Relaxed surfaces of GaP (F-43m)

Miller indices refer to the conventional cell with roughly a = 5.5 Å. A slab's termination, or an adsorbate's site, needn't be the most stable one. Unless it was free, the lattice is the bulk crystal's, which may come from another functional.

A (110) slab (4 Ga and 4 P atoms), relaxed in r2SCAN+rVV10:
8
Lattice="3.8444 0 0 0 5.4368 0 0 0 19.7066" pbc="T T F"
P 1.922 1.371 6.755
Ga 0 0.248 7.396
Ga 1.922 2.585 8.783
P 0 3.951 8.931
P 1.922 1.233 10.775
Ga 0 5.304 10.924
Ga 1.922 2.967 12.311
P 0 4.089 12.952

A (110) slab with NH3 added as an adsorbate (8 Ga, 3 H, 1 N and 8 P atoms), relaxed in r2SCAN+rVV10 with the first 8 atoms held:
20
Lattice="3.8444 5.4368 0 -3.8444 5.4368 0 0 0 19.7066" pbc="T T F"
P -1.922 6.808 5.505
P 1.922 6.808 5.505
Ga 0 0.248 6.146
Ga 0 5.685 6.146
Ga -1.922 8.022 7.533
Ga 1.922 8.022 7.533
P 0 3.951 7.681
P 0 9.388 7.681
P -1.924 6.668 9.537
P 1.922 6.693 9.505
Ga 0.012 5.306 9.662
Ga -0.014 10.742 9.663
Ga 1.919 2.971 11.069
Ga -1.928 2.777 11.281
P -0.009 4.08 11.687
P 0 9.519 11.688
H 1.088 6.231 12.791
H 2.718 6.218 12.784
N 1.908 6.844 12.849
H 1.913 7.296 13.759
